Relaxed surfaces of YMgSn2Au2 (P-4m2)

Miller indices refer to the conventional cell with roughly a = 4.6 Å, c = 6.5 Å. A slab's termination, or an adsorbate's site, needn't be the most stable one. Unless it was free, the lattice is the bulk crystal's, which may come from another functional.

A (110) slab (6 Au, 3 Mg, 6 Sn and 3 Y atoms), relaxed in RPBE:
18
Lattice="6.773 0 0 0 6.6792 0 0 0 25.3188" pbc="T T F"
Au 4.956 1.563 8.09
Sn 3.29 3.47 9.199
Sn 0.121 6.619 9.225
Y 0.05 3.432 9.265
Mg 3.266 6.586 9.594
Au 1.716 1.73 10.991
Au 5.006 4.957 11.013
Y 0 0.018 12.659
Sn 3.386 0.029 12.659
Mg 3.386 3.316 12.659
Sn 0 3.373 12.659
Au 5.057 1.73 14.328
Au 1.766 4.957 14.306
Mg 3.507 6.586 15.725
Y 6.723 3.432 16.054
Sn 3.483 3.47 16.12
Sn 6.652 6.619 16.094
Au 1.817 1.563 17.229

A (110) slab with H added as an adsorbate (6 Au, 1 H, 3 Mg, 6 Sn and 3 Y atoms), relaxed in RPBE with the first 11 atoms held:
19
Lattice="0 6.6792 0 -6.773 0 0 0 0 25.3188" pbc="T T F"
Au -1.817 1.563 6.84
Sn -3.483 3.47 7.949
Y -6.723 3.432 8.015
Sn -6.652 6.619 7.975
Mg -3.507 6.586 8.344
Au -5.057 1.73 9.741
Au -1.766 4.957 9.763
Sn -3.386 0.029 11.409
Y 0 0.018 11.409
Mg -3.386 3.316 11.409
Sn 0 3.373 11.409
Au -1.757 1.735 13.062
Au -5.052 5.003 13.099
Mg -3.339 6.631 14.478
Sn -3.473 3.25 14.778
Y -0.171 3.443 14.842
Sn -0.25 6.589 14.841
H -2.107 3.965 15.862
Au -5.138 1.457 16.009

A (110) slab with H added as an adsorbate (6 Au, 1 H, 3 Mg, 6 Sn and 3 Y atoms), relaxed in RPBE with the first 11 atoms held:
19
Lattice="0 6.6792 0 -6.773 0 0 0 0 25.3188" pbc="T T F"
Au -1.817 1.563 6.84
Sn -3.483 3.47 7.949
Y -6.723 3.432 8.015
Sn -6.652 6.619 7.975
Mg -3.507 6.586 8.344
Au -5.057 1.73 9.741
Au -1.766 4.957 9.763
Sn -3.386 0.029 11.409
Y 0 0.018 11.409
Mg -3.386 3.316 11.409
Sn 0 3.373 11.409
Au -1.707 1.728 13.085
Au -5.017 4.962 13.06
Mg -3.465 0.084 14.536
Sn -3.348 3.435 14.771
Sn -0.086 6.656 14.776
Y -0.127 3.499 14.904
Au -5.076 1.685 16.06
H -6.196 2.833 16.906

A (110) slab with H added as an adsorbate (6 Au, 1 H, 3 Mg, 6 Sn and 3 Y atoms), relaxed in RPBE with the first 11 atoms held:
19
Lattice="0 6.6792 0 -6.773 0 0 0 0 25.3188" pbc="T T F"
Au -1.817 1.563 6.84
Sn -3.483 3.47 7.949
Y -6.723 3.432 8.015
Sn -6.652 6.619 7.975
Mg -3.507 6.586 8.344
Au -5.057 1.73 9.741
Au -1.766 4.957 9.763
Sn -3.386 0.029 11.409
Y 0 0.018 11.409
Mg -3.386 3.316 11.409
Sn 0 3.373 11.409
Au -1.718 1.705 13.093
Au -4.991 4.988 13.063
Mg -3.098 6.432 14.674
Sn -3.338 3.386 14.761
Y -0.011 3.402 14.8
Sn -0.039 6.65 14.769
Au -4.827 1.422 15.939
H -3.626 0.239 16.521

A (110) slab with H added as an adsorbate (6 Au, 1 H, 3 Mg, 6 Sn and 3 Y atoms), relaxed in RPBE with the first 11 atoms held:
19
Lattice="0 6.6792 0 -6.773 0 0 0 0 25.3188" pbc="T T F"
Au -1.817 1.563 6.84
Sn -3.483 3.47 7.949
Y -6.723 3.432 8.015
Sn -6.652 6.619 7.975
Mg -3.507 6.586 8.344
Au -5.057 1.73 9.741
Au -1.766 4.957 9.763
Sn -3.386 0.029 11.409
Y 0 0.018 11.409
Mg -3.386 3.316 11.409
Sn 0 3.373 11.409
Au -1.705 1.723 13.09
Au -5.019 4.99 13.079
Mg -3.325 0 14.487
Y -0.061 3.436 14.796
Sn -3.247 3.554 14.789
Sn -0.104 6.625 14.868
Au -5.028 1.565 16.071
H -3.942 2.754 16.683

A (110) slab with CO added as an adsorbate (6 Au, 1 C, 3 Mg, 1 O, 6 Sn and 3 Y atoms), relaxed in RPBE with the first 11 atoms held:
20
Lattice="0 6.6792 0 -6.773 0 0 0 0 25.3188" pbc="T T F"
Au -1.817 1.563 6.84
Sn -3.483 3.47 7.949
Y -6.723 3.432 8.015
Sn -6.652 6.619 7.975
Mg -3.507 6.586 8.344
Au -5.057 1.73 9.741
Au -1.766 4.957 9.763
Sn -3.386 0.029 11.409
Y 0 0.018 11.409
Mg -3.386 3.316 11.409
Sn 0 3.373 11.409
Au -1.723 1.743 13.075
Au -5.016 4.974 13.063
Mg -3.248 6.581 14.472
Sn -0.097 6.635 14.826
Sn -3.285 3.472 14.854
Y -0.083 3.463 14.881
Au -4.926 1.557 15.953
C -0.817 4.215 17.119
O -1.137 4.541 18.178

A (110) slab with CO added as an adsorbate (6 Au, 1 C, 3 Mg, 1 O, 6 Sn and 3 Y atoms), relaxed in RPBE with the first 11 atoms held:
20
Lattice="0 6.6792 0 -6.773 0 0 0 0 25.3188" pbc="T T F"
Au -1.817 1.563 6.84
Sn -3.483 3.47 7.949
Y -6.723 3.432 8.015
Sn -6.652 6.619 7.975
Mg -3.507 6.586 8.344
Au -5.057 1.73 9.741
Au -1.766 4.957 9.763
Sn -3.386 0.029 11.409
Y 0 0.018 11.409
Mg -3.386 3.316 11.409
Sn 0 3.373 11.409
Au -1.727 1.717 13.089
Au -4.996 4.985 13.067
Mg -3.242 6.571 14.542
Sn -3.298 3.458 14.831
Y -0.085 3.469 14.786
Sn -0.09 6.641 14.814
Au -5.005 1.63 15.946
C -2.997 6.404 16.81
O -2.841 6.271 17.944
